Relaxed structures: Pm-3n Nb3Pt(111) on Fm-3m Cu(111)

1 cell of Nb3Pt(111) on 9 of Cu(111), with [1-10] along [10-1]; the film is strained by +3.8% and +3.8% in the plane and −4.2% along its normal. The learned potential PET-MAD placed the film on the substrate, for up to three pairs of terminations. DFT then relaxed up to 6 Å on each side of the interface, with the rest of the substrate held and the rest of the film rigid, and the same atoms of each slab alone.

The interface (54 Cu, 24 Nb and 8 Pt atoms), relaxed in r2SCAN+rVV10:
86
Lattice="7.5718 0 0 -3.7859 6.5574 0 0 0 35.84" pbc="T T F"
Cu 1.262 0.724 6.802
Cu 3.786 0.724 6.802
Cu 6.31 0.724 6.802
Cu 0.001 2.909 6.802
Cu 2.524 2.909 6.802
Cu 5.048 2.909 6.802
Cu -1.261 5.095 6.802
Cu 1.262 5.095 6.802
Cu 3.786 5.095 6.802
Cu 0 1.452 8.829
Cu 2.524 1.452 8.829
Cu 5.048 1.452 8.829
Cu -1.262 3.638 8.829
Cu 1.262 3.638 8.829
Cu 3.786 3.638 8.829
Cu -2.524 5.824 8.829
Cu 0 5.824 8.829
Cu 2.524 5.824 8.829
Cu 0.005 0.002 10.862
Cu 2.529 0.002 10.862
Cu 5.053 0.002 10.862
Cu -1.257 2.188 10.862
Cu 1.267 2.188 10.862
Cu 3.791 2.188 10.862
Cu -2.519 4.374 10.862
Cu 0.005 4.374 10.862
Cu 2.529 4.374 10.862
Cu 3.797 0.72 12.9
Cu 6.325 0.745 12.9
Cu -0.017 2.919 12.92
Cu 2.515 2.908 12.883
Cu 5.078 2.921 12.887
Cu 1.258 5.117 12.918
Cu 3.8 5.138 12.886
Cu 1.257 0.724 12.951
Cu -1.267 5.11 13.004
Cu 3.819 3.684 14.793
Cu 2.549 1.423 14.924
Cu 5.083 1.453 14.921
Cu 1.23 3.648 14.895
Cu 2.531 5.908 14.934
Cu -0.001 1.48 15.033
Cu -1.29 3.667 15.101
Cu -2.554 5.834 15.148
Cu 0.009 5.843 15.062
Cu 2.602 4.396 16.712
Cu 3.891 2.356 16.762
Cu 1.419 2.189 16.938
Cu 6.262 2.208 17.126
Cu 0.085 4.365 17.118
Cu 5.031 0.004 17.207
Cu -1.242 6.527 17.201
Cu 0.016 0.098 17.318
Cu -2.459 4.443 17.56
Nb 3.414 1.617 19.052
Nb 0.317 2.65 19.146
Nb 2.747 4.792 19.088
Pt 5.972 0.837 19.551
Nb 0.089 5.254 19.865
Nb 1.284 0.158 19.953
Nb 4.978 3.632 20.185
Pt 2.12 3.022 21.062
Nb 4.012 0.81 21.616
Nb 3.138 5.756 21.636
Nb -0.733 2.527 21.679
Pt -1.617 5.225 22.331
Nb 1.185 1.343 23.042
Nb 1.175 4.703 23.035
Nb 4.07 3.027 23.057
Pt 5.932 0.841 23.79
Nb 3.087 0.311 24.479
Nb -0.675 3.576 24.474
Nb 4.028 5.204 24.479
Pt 2.147 3.027 25.222
Nb 0.27 0.881 25.93
Nb 4.949 2.489 25.931
Nb 1.219 5.724 25.929
Pt -1.638 5.219 26.518
Nb 3.028 1.3 27.348
Nb 0.205 3.134 27.346
Nb 3.205 4.658 27.353
Pt 5.93 0.838 27.974
Nb 1.012 0.24 28.578
Nb 5.141 3.44 28.58
Nb 0.29 5.417 28.58
Pt 2.138 3.024 29.105

The strained slab of Pm-3n Nb3Pt(111) alone (24 Nb and 8 Pt atoms), relaxed in r2SCAN+rVV10:
32
Lattice="7.5718 0 0 -3.7859 6.5574 0 0 0 24" pbc="T T F"
Nb 3.363 1.71 6.947
Nb 0.304 2.678 6.949
Nb 2.675 4.838 6.95
Pt 5.901 0.888 7.416
Nb 1.254 0.389 8.093
Nb 4.879 3.67 8.097
Nb 0.221 5.168 8.092
Pt 2.117 3.075 8.973
Nb 3.983 0.887 9.527
Nb -0.711 2.553 9.529
Nb 3.083 5.785 9.53
Pt -1.668 5.261 10.284
Nb 1.172 1.391 10.965
Nb 4.044 3.094 10.965
Nb 1.133 4.738 10.962
Pt 5.903 0.886 11.716
Nb 3.058 0.356 12.405
Nb -0.705 3.621 12.4
Nb 3.998 5.249 12.405
Pt 2.118 3.072 13.148
Nb 0.24 0.926 13.856
Nb 4.92 2.534 13.857
Nb 1.189 5.769 13.855
Pt -1.667 5.264 14.444
Nb 2.999 1.345 15.274
Nb 0.175 3.179 15.272
Nb 3.176 4.703 15.279
Pt 5.9 0.883 15.9
Nb 0.982 0.285 16.504
Nb 5.111 3.485 16.506
Nb 0.261 5.462 16.506
Pt 2.108 3.069 17.032

The interface (54 Cu, 24 Nb and 8 Pt atoms), relaxed in r2SCAN+rVV10:
86
Lattice="7.5718 0 0 -3.7859 6.5574 0 0 0 35.84" pbc="T T F"
Cu 1.262 0.724 6.901
Cu 3.786 0.724 6.901
Cu 6.31 0.724 6.901
Cu 0.001 2.909 6.901
Cu 2.524 2.909 6.901
Cu 5.048 2.909 6.901
Cu -1.261 5.095 6.901
Cu 1.262 5.095 6.901
Cu 3.786 5.095 6.901
Cu 0 1.452 8.928
Cu 2.524 1.452 8.928
Cu 5.048 1.452 8.928
Cu -1.262 3.638 8.928
Cu 1.262 3.638 8.928
Cu 3.786 3.638 8.928
Cu -2.524 5.824 8.928
Cu 0 5.824 8.928
Cu 2.524 5.824 8.928
Cu 0.005 0.002 10.961
Cu 2.529 0.002 10.961
Cu 5.053 0.002 10.961
Cu -1.257 2.188 10.961
Cu 1.267 2.188 10.961
Cu 3.791 2.188 10.961
Cu -2.519 4.374 10.961
Cu 0.005 4.374 10.961
Cu 2.529 4.374 10.961
Cu 3.787 0.729 13.037
Cu 6.331 0.745 13.022
Cu 1.268 0.753 13.012
Cu 2.516 2.921 13.011
Cu 5.069 2.919 12.992
Cu -1.249 5.098 13.017
Cu 1.257 5.101 13.014
Cu 3.793 5.117 12.975
Cu 0.012 2.913 13.055
Cu 5.083 1.476 15.037
Cu 3.793 3.678 14.954
Cu 2.523 5.836 15.012
Cu -2.524 5.873 14.993
Cu 2.511 1.49 15.095
Cu -1.224 3.619 15.098
Cu 1.248 3.661 15.137
Cu -0.024 5.807 15.106
Cu 0.008 1.482 15.194
Cu 3.878 2.339 16.95
Cu -2.471 4.43 16.927
Cu 5.075 0.004 17.013
Cu 2.454 0.016 17.117
Cu 2.574 4.355 17.069
Cu 3.749 6.492 17.107
Cu 1.291 2.268 17.343
Cu -0.029 4.403 17.463
Cu 6.345 2.1 17.78
Pt 3.831 1.024 18.973
Nb 4.867 3.926 19.348
Nb 1.962 5.341 19.343
Nb 0.833 0.586 19.398
Pt 0.066 3.247 19.935
Nb 5.796 1.062 20.681
Nb 2.874 2.791 20.663
Nb -0.957 5.933 20.704
Pt 3.821 5.448 21.492
Nb 1.031 1.621 22.112
Nb -1.849 3.253 22.082
Nb 0.988 4.91 22.101
Pt 3.846 1.079 22.821
Nb 2.889 3.792 23.548
Nb 6.667 0.54 23.554
Nb -1.835 5.45 23.552
Pt 0.048 3.26 24.282
Nb 1.916 1.063 24.971
Nb 4.779 2.746 24.974
Nb 1.021 5.985 24.967
Pt 3.833 5.446 25.732
Nb -0.878 1.582 26.433
Nb 1.958 3.298 26.432
Nb -0.938 4.907 26.436
Pt 3.84 1.079 26.952
Nb 1.095 0.47 27.877
Nb 4.677 3.761 27.878
Nb 1.944 5.559 27.873
Pt 0.046 3.26 28.502
Nb 5.701 1.393 29.011
Nb 2.638 2.54 29.008
Nb -0.619 5.86 29.014

The strained slab of Pm-3n Nb3Pt(111) alone (24 Nb and 8 Pt atoms), relaxed in r2SCAN+rVV10:
32
Lattice="7.5718 0 0 -3.7859 6.5574 0 0 0 24" pbc="T T F"
Pt 3.827 1.115 6.934
Nb 0.764 0.663 7.449
Nb 4.965 4.008 7.446
Nb 1.982 5.244 7.446
Pt 0.039 3.305 8.034
Nb 5.786 1.02 8.683
Nb 2.939 2.859 8.682
Nb -1.011 6.03 8.688
Pt 3.836 5.488 9.523
Nb 1.015 1.647 10.106
Nb -1.867 3.289 10.111
Nb 1 4.962 10.107
Pt 3.835 1.115 10.84
Nb 6.663 0.587 11.567
Nb 2.881 3.831 11.571
Nb -1.827 5.486 11.57
Pt 0.048 3.298 12.299
Nb 1.916 1.1 12.988
Nb 4.779 2.783 12.99
Nb 1.021 6.022 12.983
Pt 3.833 5.483 13.748
Nb -0.878 1.62 14.45
Nb 1.958 3.335 14.449
Nb -0.938 4.945 14.452
Pt 3.84 1.117 14.968
Nb 1.095 0.507 15.893
Nb 4.677 3.798 15.895
Nb 1.944 5.596 15.89
Pt 0.046 3.298 16.518
Nb 5.701 1.431 17.028
Nb 2.638 2.578 17.024
Nb -0.619 5.898 17.03
